Relaxed structures from a DFT study of an O vacancy near the interface of amorphous SiO2 on amorphous InGaZnO4

They can include metastable forms and reference structures, such as a clean host or a free molecule. Learned potentials proposed many of the starting structures, and made any amorphous part.

A periodic cell (Ga40In40O299Si70Zn40), relaxed in HSE06:
489
Lattice="11 11 0 -11 11 0 0 0 26.3236" pbc="T T T"
O -6.233 10.33 0.007
O 4.766 10.326 0.027
Si -1.693 10.083 0.083
Si 9.318 10.089 0.084
O -3.383 9.971 0.178
O 7.627 9.972 0.171
O -1.252 11.558 0.377
O 9.754 11.562 0.399
O -4.287 12.902 0.4
O 6.717 12.899 0.416
O 1.561 7.496 0.531
O 1.568 18.509 0.534
Zn -2.156 2.163 0.591
Zn 0.441 5.805 0.588
Zn -2.158 13.158 0.587
O -6.353 14.768 0.556
O 4.653 14.766 0.561
Zn 0.447 16.823 0.579
O 2.168 2.512 0.735
Ga -4.728 11.166 0.73
Ga 6.282 11.159 0.732
O 2.193 13.509 0.73
O -8.846 10.462 0.838
O 2.147 10.459 0.836
In -5.603 5.803 0.915
In 5.398 5.805 0.92
O -1.464 6.054 0.989
O -1.458 17.069 0.988
O -4.339 7.45 1.099
O 6.652 7.464 1.118
O -1.002 9.062 1.165
O -0.996 20.059 1.16
In -2.374 7.607 1.865
Ga 0.94 8.726 1.929
In -2.375 18.613 1.877
Ga 0.947 19.743 1.926
Zn 3.01 3.882 1.996
Zn 3.004 14.88 1.996
O -1.945 3.221 2.188
O 1.051 4.74 2.192
In -9.073 12.023 2.222
In 1.943 12.019 2.213
O -1.945 14.253 2.156
O 1.069 15.747 2.172
O -4.954 10.78 2.488
O 6.064 10.775 2.494
O 4.331 5.412 2.679
O 4.329 16.412 2.68
Zn -6.378 9.402 2.767
Zn 4.636 9.381 2.758
Ga -0.302 14.623 2.834
Ga -0.308 3.616 2.868
O -8.266 8.481 2.862
O 2.73 8.47 2.856
O -0.034 7.504 3.096
O -10.239 10.268 3.148
O -0.012 18.512 3.094
O 0.753 10.244 3.161
O -5.023 13.83 3.181
O 5.995 13.825 3.206
O 0.446 2.015 3.326
O 0.436 13.006 3.254
O 3.531 10.937 3.378
O -7.477 10.951 3.398
O -7.874 13.531 3.453
O 3.129 13.528 3.467
Zn 7.863 13.493 3.482
Zn -3.142 13.55 3.464
O -2.858 8.537 3.64
O 8.167 8.545 3.657
Zn 3.664 6.986 3.774
Zn -3.556 10.315 3.831
Ga -5.422 15.51 3.795
Ga 5.55 15.499 3.805
Zn 3.68 18.002 3.765
O -3.994 5.608 3.946
Zn 0.806 5.923 3.898
Zn 7.436 10.298 3.867
O -3.964 16.622 3.913
Zn 0.826 16.926 3.874
In -5.947 12.211 4.076
In 5.064 12.187 4.058
Ga 2.262 9.847 4.178
Ga -8.752 9.861 4.188
O -2.447 11.876 4.192
O -5.857 8.227 4.308
O 5.137 8.211 4.298
O 8.555 11.848 4.26
O -0.658 4.554 4.485
O -0.62 15.561 4.456
In -0.356 11.629 4.604
In -0.36 0.631 4.667
In -1.069 8.194 4.771
In -1.039 19.179 4.783
O 2.411 6.131 4.941
Zn -4.156 7.408 4.861
Zn 6.845 7.386 4.871
O 2.427 17.144 4.938
Ga -8.456 13.202 5.182
Ga 2.585 13.176 5.208
O -4.77 10.892 5.289
O 6.196 10.865 5.299
In -2.605 4.931 5.392
O 1.73 11.542 5.422
O -6.209 15.568 5.447
In -2.569 15.96 5.386
O -9.284 11.563 5.452
O -3.651 14.184 5.525
O 4.762 15.552 5.466
O 7.297 14.148 5.61
O -8.356 9.039 5.739
O 2.568 9.012 5.744
O -0.84 9.95 5.721
O -0.567 20.878 5.742
O -2.412 6.946 5.842
O -2.388 17.965 5.839
O 4.274 12.842 5.948
Zn 5.101 9.283 6.02
Zn -5.933 9.356 6.009
O -6.802 12.809 5.954
O 0.165 7.108 6.111
O 0.213 18.058 6.115
O 1.847 3.573 6.215
O -0.835 12.904 6.222
Zn -0.082 14.697 6.241
O -0.89 1.899 6.301
Zn -0.116 3.696 6.286
Ga 3.16 4.971 6.278
In -3.032 12.27 6.301
O 1.901 14.559 6.256
Ga 3.159 15.989 6.285
In 7.946 12.235 6.389
Ga 1.912 18.555 6.535
Ga 1.869 7.53 6.592
Ga 5.648 14.503 6.76
Ga -5.329 14.571 6.784
O 6.233 7.888 6.987
O -4.763 8.014 7.009
O -1.544 4.79 7.287
In -8.922 10.542 7.309
In 2.063 10.475 7.301
O -1.461 15.794 7.262
O 3.027 17.4 7.442
O 2.947 6.354 7.468
Ga -1.057 6.685 7.474
Ga -0.956 17.641 7.512
Zn -1.057 9.939 7.642
O 4.27 10.105 7.596
O -6.768 10.211 7.587
O 8.123 10.526 7.582
O 6.163 12.836 7.641
O -4.811 12.9 7.553
Zn -0.97 20.883 7.646
O -4.404 4.906 7.687
Ga 4.572 11.917 7.718
Ga -6.424 12.023 7.743
O -4.297 15.896 7.658
O -3.032 10.719 7.794
O -6.993 14.956 7.807
Ga 7.528 8.797 7.905
O 4.03 14.918 7.92
Ga -3.532 8.925 8.005
O -1.824 8.223 8.229
O 2.809 12.254 8.241
Zn -0.493 12.714 8.233
O 1.616 19.655 8.208
Zn -0.551 1.739 8.3
O 1.651 8.611 8.256
O -2.367 13.21 8.332
O -1.755 19.138 8.263
Zn 5.67 6.474 8.44
Zn -5.31 6.634 8.378
O -10.635 11.039 8.429
O 0.334 10.991 8.389
Ga 2.512 3.172 8.528
O -8.167 12.354 8.465
O 8.541 13.225 8.466
Ga 2.477 14.027 8.497
Ga -3.026 4.016 8.601
Ga -2.946 14.974 8.577
O 0.66 3.318 8.784
O 0.257 6.258 8.774
O 0.656 14.267 8.777
O 0.4 17.191 8.797
Ga -3.892 12.252 9.246
Ga 6.889 12.432 9.434
In 2.32 17.983 9.4
In 2.283 6.888 9.479
O -6.633 7.658 9.508
Ga -0.243 4.735 9.61
O 4.358 7.475 9.571
O 6.834 8.952 9.628
O -5.797 11.687 9.634
Ga -0.163 15.688 9.648
O -4.146 9.007 9.742
O 5.122 11.621 9.693
In 4.753 9.506 9.795
In -6.206 9.632 9.798
Zn 4.905 15.117 9.848
O -2.073 4.917 9.925
O -4.097 14.089 9.894
O 6.673 14.264 9.94
O -1.993 15.895 9.888
Zn 0.937 9.602 9.958
Zn 0.95 20.631 9.962
O 3.219 14.021 10.286
O -4.743 6.057 10.428
O -7.706 14.283 10.387
O -4.8 16.724 10.45
Zn -5.74 14.825 10.511
O 3.472 16.579 10.575
O 2.844 10.126 10.694
O -0.735 21.257 10.741
O -8.107 10.149 10.752
O -0.647 10.303 10.835
O -3.203 11.602 10.845
In -7.907 12.203 10.833
In 8.326 9.584 10.881
O 7.766 11.698 10.891
In -2.577 9.559 10.996
In 3.205 12.102 10.974
O 1.363 8.035 11.146
O 1.411 19.016 11.118
Ga -3.077 5.864 11.213
Ga -3.078 16.722 11.191
Ga 2.471 4.823 11.258
O 0.529 4.97 11.279
Ga -6.227 6.731 11.314
O 0.563 15.966 11.327
O -1.183 2.552 11.411
Zn 4.933 6.842 11.433
O -1.163 13.485 11.421
Zn 2.403 15.263 11.536
Ga -0.518 0.856 11.646
O -2.053 7.319 11.693
O -2.098 18.207 11.659
O 1.227 1.415 11.841
Ga -0.372 11.859 11.809
In -3.187 13.522 11.797
In 7.803 13.732 11.807
O 4.796 8.724 12.034
O 1.327 12.568 11.971
O -6.234 8.48 12.063
O -5.316 13.551 12.176
In 0.155 17.873 12.326
In 0.156 6.935 12.392
O 5.789 13.505 12.367
Zn -0.145 3.753 12.627
O -3.405 4.69 12.589
Zn -0.403 14.818 12.614
O -3.345 15.525 12.573
In -8.289 8.922 12.7
In 2.725 8.986 12.713
O 7.603 9.478 12.816
O -3.412 9.456 12.916
O -7.405 12.154 12.918
O 3.661 12.121 13.044
O 2.426 4.383 13.09
O 4.621 5.716 13.068
O 4.56 16.718 13.074
O 9.961 11.047 13.307
O 2.256 6.983 13.418
O -1.063 11.038 13.385
Si -5.907 12.579 13.39
O 2.196 17.88 13.406
Ga -5.238 9.204 13.529
Ga 5.767 9.271 13.549
O -5.087 11.177 13.52
Si 5.153 12.559 13.546
O 2.455 15.178 13.468
Zn -2.502 18.865 13.51
O -0.669 5.461 13.63
Zn -2.482 7.875 13.618
Zn 7.941 11.245 13.59
O -0.741 16.496 13.643
O -0.575 19.39 13.61
O -0.584 8.398 13.729
O 5.984 11.171 13.721
Si 3.138 5.674 13.815
O -9.637 10.194 13.81
O 1.381 10.181 13.767
Zn -3.097 11.184 13.786
In -9.251 12.421 13.917
In 5.955 15.242 13.876
In -4.97 15.265 13.906
Si 3.116 16.628 13.904
In 1.929 13.009 13.977
O -2.763 13.072 14.001
O 8.291 13.108 13.955
O -0.044 2.591 14.148
Si -0.15 9.899 14.147
Si -0.213 20.875 14.094
O -0.124 13.678 14.153
O 6.646 7.797 14.409
O -4.39 7.768 14.482
O -6.93 9.265 14.484
O 4.092 9.254 14.53
O -5.819 13.559 14.64
O 5.097 13.575 14.769
Si -1.47 2.515 14.933
Si -1.523 13.545 14.962
Si -1.194 5.429 15.154
Si -1.242 16.452 15.176
O -2.337 6.601 15.333
O 3.377 5.533 15.407
O -2.339 17.659 15.375
O -1.827 3.991 15.497
O -4.626 5.27 15.533
O -1.925 15.027 15.498
O -4.636 16.347 15.542
O 3.428 16.652 15.491
Si -3.981 6.695 15.635
Si -3.987 17.775 15.623
O -0.727 20.999 15.634
O -0.631 10.056 15.704
O -8.785 12.825 15.815
O 2.119 12.985 15.948
O 0.033 5.709 16.143
Si -6.904 9.664 16.071
Si 4.048 9.695 16.096
O 0.015 16.678 16.144
O -1.27 1.51 16.178
O -5.612 10.622 16.229
O -1.291 12.566 16.222
O 5.359 10.606 16.323
O 2.731 10.499 16.54
O -3.106 10.78 16.452
O 7.875 10.767 16.539
O -8.231 10.403 16.593
Si 9.476 10.987 16.639
Si -1.499 11.025 16.652
Si 3.588 5.089 16.952
O -6.641 8.409 17.025
O -6.614 14.708 17.017
Si 3.592 16.124 17.018
O -4.248 7.298 17.108
O 6.671 7.432 17.053
O 4.215 8.445 17.088
Si -8.498 11.938 17.101
Si 2.458 11.994 17.139
O 4.373 14.738 17.078
Si -4.494 11.194 17.226
Si 6.489 11.192 17.285
O -4.689 12.789 17.39
O 6.291 12.79 17.427
O 2.101 4.947 17.602
Si 0.585 5.503 17.631
O 2.09 15.978 17.628
Si 0.566 16.507 17.638
O 4.468 6.09 17.883
Si -5.666 7.453 17.879
Si 5.26 7.491 17.856
Si -6.048 13.521 17.922
O -7.207 12.398 17.98
O 3.76 12.422 18.021
Si 4.936 13.527 17.954
O 4.468 17.103 17.974
O 9.979 10.729 18.14
O -9.726 11.968 18.147
O -1.096 10.769 18.183
O 1.242 11.943 18.201
O 0.56 6.981 18.296
O 0.526 17.992 18.288
O -0.387 4.522 18.483
O -0.403 15.526 18.491
O -4.559 10.524 18.696
O 6.438 10.539 18.764
Si -0.048 0.7 19.001
Si -0.088 11.704 19.048
O -0.906 2.046 19.257
O -5.239 8.069 19.322
O 5.709 8.064 19.314
O -0.926 13.06 19.311
O -5.679 14.099 19.394
O 5.325 14.087 19.429
O 2.585 8.078 19.622
O 2.571 19.104 19.586
Si -0.651 3.552 19.747
Si 1.138 7.362 19.737
Si 1.128 18.38 19.72
Si -0.658 14.572 19.768
Si -5.143 9.601 19.88
Si 5.84 9.584 19.907
O -6.675 9.943 20.296
O 4.316 9.942 20.337
O -10.668 11.025 20.408
O 0.283 11.011 20.448
O 3.109 3.999 20.462
O 0.151 8.382 20.508
O 3.112 15.019 20.471
O 0.146 19.399 20.497
O 1.317 6.008 20.585
O 1.326 17.033 20.573
O 0.648 3.495 20.694
O -1.89 4.07 20.672
O 0.65 14.522 20.701
Si -6.307 14.844 20.663
Si 4.692 14.844 20.684
O -1.889 15.111 20.693
Si -7.684 8.813 20.843
O 5.251 5.354 20.86
Si 3.315 8.805 20.876
O 5.267 16.349 20.872
Si 1.758 4.56 21.112
Si 1.762 15.587 21.112
O -4.295 9.796 21.231
Si 0.6 9.71 21.331
O 6.696 9.744 21.258
Si 0.609 20.728 21.311
O -6.96 7.649 21.718
O -8.826 9.564 21.703
O 2.166 9.559 21.721
O 4.046 7.648 21.756
O -6.02 13.996 22.005
O 4.961 14.001 22.034
Si -5.994 6.403 22.065
Si 5.008 6.392 22.074
Si -2.185 3.949 22.257
Si -2.174 14.965 22.278
O 6.472 6.939 22.433
O -4.537 6.965 22.422
O -3.452 14.028 22.537
O 7.54 14.01 22.526
O 1.903 4.715 22.706
O -0.183 9.813 22.717
O 1.899 15.745 22.706
O -0.194 20.847 22.685
O -2.109 8.031 22.821
Si -4.251 10.364 22.764
Si 6.737 10.351 22.774
O -2.104 19.04 22.834
O -4.923 11.829 22.877
O 6.061 11.817 22.869
O -0.853 3.425 23.005
O -2.476 5.404 22.959
Si -4.885 13.427 22.993
Si 6.109 13.414 22.997
O -0.841 14.426 23.01
O -2.456 16.412 23.002
O -2.669 10.596 23.069
O 8.317 10.599 23.078
Si -3.15 6.869 23.195
Si -3.143 17.877 23.215
O 4.358 5.551 23.325
O 4.356 16.574 23.324
Si -1.579 9.462 23.396
Si 9.426 9.48 23.391
O -4.9 9.359 23.823
O 6.087 9.354 23.841
Si 2.91 5.065 23.902
Si 2.912 16.074 23.903
O -5.223 13.89 24.511
O 5.789 13.873 24.52
Si -0.442 3.462 24.574
Si -0.434 14.463 24.581
O 2.366 6.358 24.73
O 2.367 17.358 24.744
O 0.725 2.381 24.839
O 2.957 3.708 24.798
O -3.413 6.905 24.803
O 0.735 13.383 24.845
O 2.967 14.708 24.785
O -3.408 17.92 24.823
O -1.336 9.4 24.981
O -1.307 20.431 24.974
O -8.173 9.103 25.087
O 2.828 9.099 25.092
O -8.034 11.935 25.119
O 2.974 11.93 25.117
O -0.119 4.955 25.162
O -0.111 15.955 25.169
O -1.871 3.197 25.329
O -1.866 14.199 25.329
Si 2.235 2.381 25.441
Si 2.249 13.381 25.436
In -2.303 5.28 25.643
In -4.804 8.456 25.619
In 6.193 8.452 25.631
Si 2.755 7.587 25.716
In -2.299 16.279 25.651
Si 2.759 18.594 25.718
Si -7.838 10.497 25.894
Si 3.163 10.493 25.898
Si -5.053 14.22 26.084
Si 5.953 14.214 26.091
O -6.687 7.294 26.185
O 4.308 7.287 26.186
O -4.124 4.555 26.313
O -4.129 15.56 26.308
